Relaxed surfaces of AgHg2TlTe4 (I-42m)

Miller indices refer to the conventional cell with roughly a = 6.5 Å, c = 13.0 Å. A slab's termination, or an adsorbate's site, needn't be the most stable one. Unless it was free, the lattice is the bulk crystal's, which may come from another functional.

A (001) slab (2 Ag, 4 Hg, 8 Te and 2 Tl atoms), relaxed in r2SCAN+rVV10 with the first 8 atoms held:
16
Lattice="6.5161 0 0 0 6.5161 0 0 0 25.8285" pbc="T T F"
Hg 3.258 0 10.463
Hg 0 3.258 10.463
Te 1.679 1.679 12.102
Te 4.837 4.837 12.102
Tl 0 0 13.727
Ag 3.258 3.258 13.727
Te 4.837 1.679 15.351
Te 1.679 4.837 15.351
Tl 3.258 3.258 6.461
Ag 0 0 8.482
Te 4.691 1.825 8.791
Te 1.825 4.691 8.791
Hg 3.258 0 17.049
Hg 0 3.258 17.049
Te 0.987 0.987 18.653
Te 5.529 5.529 18.653

A (110) slab (3 Ag, 6 Hg, 12 Te and 3 Tl atoms), relaxed in r2SCAN+rVV10 with the first 8 atoms held:
24
Lattice="7.9891 0 0 -2.6743 7.5282 0 0 0 25.9904" pbc="T T F"
Ag 0 0 11.808
Te 2.615 0.887 11.808
Tl 2.657 3.764 11.808
Te 5.354 4.767 11.808
Te 6.662 0.937 14.04
Hg 3.995 0 14.111
Hg -1.337 3.764 14.111
Te 1.33 4.701 14.183
Te 2.769 0.931 6.98
Te 5.364 4.607 6.98
Ag 3.034 3.498 7.835
Tl -2.326 7.282 7.802
Hg 3.89 0.071 9.39
Hg 6.55 3.839 9.39
Te 1.272 4.742 9.488
Te 6.584 0.992 9.639
Te 2.665 1.118 16.355
Te 5.153 4.642 16.355
Tl -2.664 7.521 16.431
Ag 2.421 3.931 16.647
Hg -0.9 3.642 18.062
Hg 1.582 7.158 18.062
Te 6.68 0.924 18.788
Te 1.4 4.652 19.094

A (100) slab (4 Ag, 8 Hg, 16 Te and 4 Tl atoms), relaxed in r2SCAN+rVV10:
32
Lattice="6.5161 0 0 0 13.053 0 0 0 27.3314" pbc="T T F"
Te 1.076 5.64 7.152
Te 5.44 7.413 7.152
Tl 3.258 0 8.151
Ag 3.258 6.527 8.815
Hg 0.509 3.87 9.157
Hg 6.007 9.183 9.157
Te 1.646 1.651 10.297
Te 4.87 11.402 10.297
Te 4.698 4.817 10.489
Te 1.818 8.236 10.489
Ag 0 0 11.832
Tl 0 6.527 11.939
Hg 3.063 3.152 12.237
Hg 3.454 9.901 12.237
Te 4.906 1.517 13.555
Te 1.61 11.536 13.555
Te 1.648 5.009 13.776
Te 4.868 8.044 13.776
Hg 6.321 3.374 15.094
Hg 0.196 9.679 15.094
Tl 3.258 0 15.392
Ag 3.258 6.527 15.499
Te 1.44 1.71 16.842
Te 5.076 11.343 16.842
Te 4.904 4.875 17.035
Te 1.612 8.178 17.035
Hg 3.767 2.656 18.175
Hg 2.749 10.397 18.175
Ag 0 0 18.516
Tl 0 6.527 19.181
Te 4.334 0.886 20.179
Te 2.182 12.167 20.179

A (102) slab (5 Ag, 10 Hg, 20 Te and 5 Tl atoms), relaxed in r2SCAN+rVV10:
40
Lattice="6.5161 0 0 0 18.4451 0 0 0 23.7039" pbc="T T F"
Te 1.718 16.155 6.94
Te 1.593 2.254 6.956
Te 1.725 11.488 7.031
Te 1.6 6.909 7.133
Ag 0.519 13.841 7.724
Hg 0.331 18.333 7.827
Hg 0.33 9.313 7.944
Tl 0.314 4.51 7.955
Ag 2.995 2.269 9.328
Te 4.848 13.954 9.37
Hg 2.931 16.114 9.417
Te 4.664 0.028 9.52
Hg 3.16 6.889 9.486
Tl 3.175 11.637 9.476
Te 4.763 9.204 9.717
Te 4.67 4.499 9.754
Hg 6.446 13.9 11.656
Te 1.601 2.305 11.78
Te 1.52 6.916 11.844
Tl 6.329 0.015 11.852
Ag 0.029 9.237 11.852
Te 1.52 11.558 11.86
Te 1.601 16.169 11.924
Hg 6.446 4.574 12.047
Te 4.763 9.271 13.987
Te 4.67 13.975 13.95
Te 4.664 0.001 14.184
Tl 3.175 6.838 14.228
Hg 3.16 11.585 14.218
Hg 2.931 2.361 14.287
Te 4.848 4.52 14.334
Ag 2.995 16.206 14.376
Tl 0.314 13.965 15.749
Hg 0.33 9.161 15.76
Hg 0.331 0.141 15.877
Ag 0.519 4.634 15.98
Te 1.6 11.565 16.571
Te 1.725 6.986 16.673
Te 1.593 16.22 16.748
Te 1.718 2.32 16.763
